Relaxed structures: In0.4375Ga0.5625As/In0.25Al0.625Ga0.125As on In0.25Ga0.75As(001)

Each layer is strained to the substrate's lattice, and an alloy is one quasirandom cell.

Bulk In0.25Al0.625Ga0.125As, strained in its (001) plane (10 Al, 16 As, 2 Ga and 4 In atoms), relaxed in r2SCAN+rVV10:
32
Lattice="8.1459 0 0 0 8.1459 0 0 0 11.5397" pbc="T T T"
Al 4.126 0.016 0.699
In 8.092 0.021 0.699
Al 4.115 4.058 0.693
Ga 8.093 4.054 0.693
As 2.031 4.072 1.989
As 2.134 0 2.074
As 6.102 4.056 2.186
As 6.011 0.009 2.273
Al 6.098 2.049 3.634
In 2.049 2.058 3.633
In 2.046 6.087 3.631
Ga 6.094 6.09 3.638
As 4.183 2.047 5.136
As 8.04 2.037 5.115
As 8.052 6.109 5.136
As 4.163 6.101 5.158
Al 4.12 0.015 6.521
Al 8.101 0.014 6.516
Al 4.116 4.06 6.514
Al 8.097 4.059 6.512
As 2.037 0.095 7.848
As 2.044 3.979 7.822
As 6.112 0 7.982
As 6.095 4.073 7.955
Al 2.057 2.054 9.344
Al 6.096 2.053 9.356
In 2.061 6.095 9.351
Al 6.093 6.093 9.356
As 8.139 2.131 10.705
As 4.089 2.037 10.793
As 8.043 6.016 10.792
As 4.187 6.111 10.881

A superlattice of the two layers (13 Al, 48 As, 18 Ga and 17 In atoms), relaxed in r2SCAN:
96
Lattice="8.1459 0 0 0 8.1459 0 0 0 35.0716" pbc="T T T"
Ga 4.13 4.093 0.826
In 8.096 4.089 0.813
Ga 4.133 8.122 0.834
In 8.1 8.128 0.812
As 2.14 4.157 2.225
As 2.131 8.055 2.248
As 6.027 0.004 2.396
As 6.009 4.071 2.374
Ga 2.092 6.09 3.709
In 2.086 2.047 3.752
Ga 6.055 2.053 3.773
Ga 6.066 6.096 3.755
As 0.013 6.028 5.058
As 8.043 2.128 5.179
As 4.07 6.108 5.189
As 4.173 2.032 5.315
Ga 4.098 4.109 6.627
Ga 8.11 4.116 6.604
Ga 4.108 8.105 6.634
In 8.114 8.112 6.631
As 2.146 0.002 8.046
As 2.039 4.077 7.952
As 6.093 4.179 8.065
As 6.002 8.042 8.159
In 2.108 2.064 9.61
In 6.054 2.06 9.614
In 2.096 6.087 9.608
Ga 6.052 6.088 9.609
As 8.044 6.107 10.992
As 0.011 2.036 11.113
As 4.179 6.094 11.202
As 4.079 2.043 11.325
In 8.114 4.112 12.646
In 8.116 8.103 12.646
Ga 4.108 4.107 12.656
Ga 4.11 8.105 12.664
As 2.142 4.185 14.085
As 2.131 8.028 14.109
As 6.005 4.076 14.179
As 6.021 8.142 14.204
In 2.094 2.048 15.571
Ga 6.05 2.053 15.572
Ga 2.098 6.09 15.6
Ga 6.058 6.093 15.577
As 8.132 6.022 16.898
As 8.038 2.13 16.973
As 4.185 2.033 17.145
As 4.099 6.108 17.065
Ga 8.083 4.096 18.425
In 8.084 8.125 18.435
Al 4.118 4.09 18.48
Al 4.131 8.124 18.487
As 2.016 4.076 19.74
As 2.119 8.141 19.829
As 6.112 4.099 19.95
As 6.024 8.122 20.04
In 2.041 2.059 21.382
Al 6.102 2.053 21.365
In 2.038 6.086 21.392
Ga 6.099 6.092 21.43
As 4.186 2.049 22.873
As 8.032 2.038 22.862
As 4.154 6.101 22.923
As 8.058 6.109 22.911
Al 4.117 0.021 24.271
Al 8.099 0.02 24.269
Al 4.114 4.055 24.266
Al 8.096 4.055 24.267
As 2.034 0.099 25.597
As 2.041 3.977 25.573
As 6.111 0.001 25.728
As 6.096 4.072 25.704
Al 2.048 2.054 27.088
Al 6.097 2.052 27.099
In 2.054 6.097 27.1
Al 6.096 6.094 27.101
As 4.084 2.036 28.514
As 8.135 2.128 28.457
As 8.037 6.019 28.554
As 4.187 6.112 28.614
Al 4.109 4.051 29.948
Al 4.12 0.024 29.956
In 8.086 0.026 30.006
Ga 8.087 4.048 29.99
As 2.048 4.064 31.262
As 2.153 0.008 31.351
As 6.068 4.038 31.46
As 5.975 0.029 31.551
In 2.101 2.06 32.921
Al 6.049 2.052 32.946
In 2.096 6.085 32.895
Ga 6.051 6.089 32.872
As 8.056 2.037 34.307
As 8.038 6.107 34.261
As 4.17 2.047 34.528
As 4.189 6.096 34.474
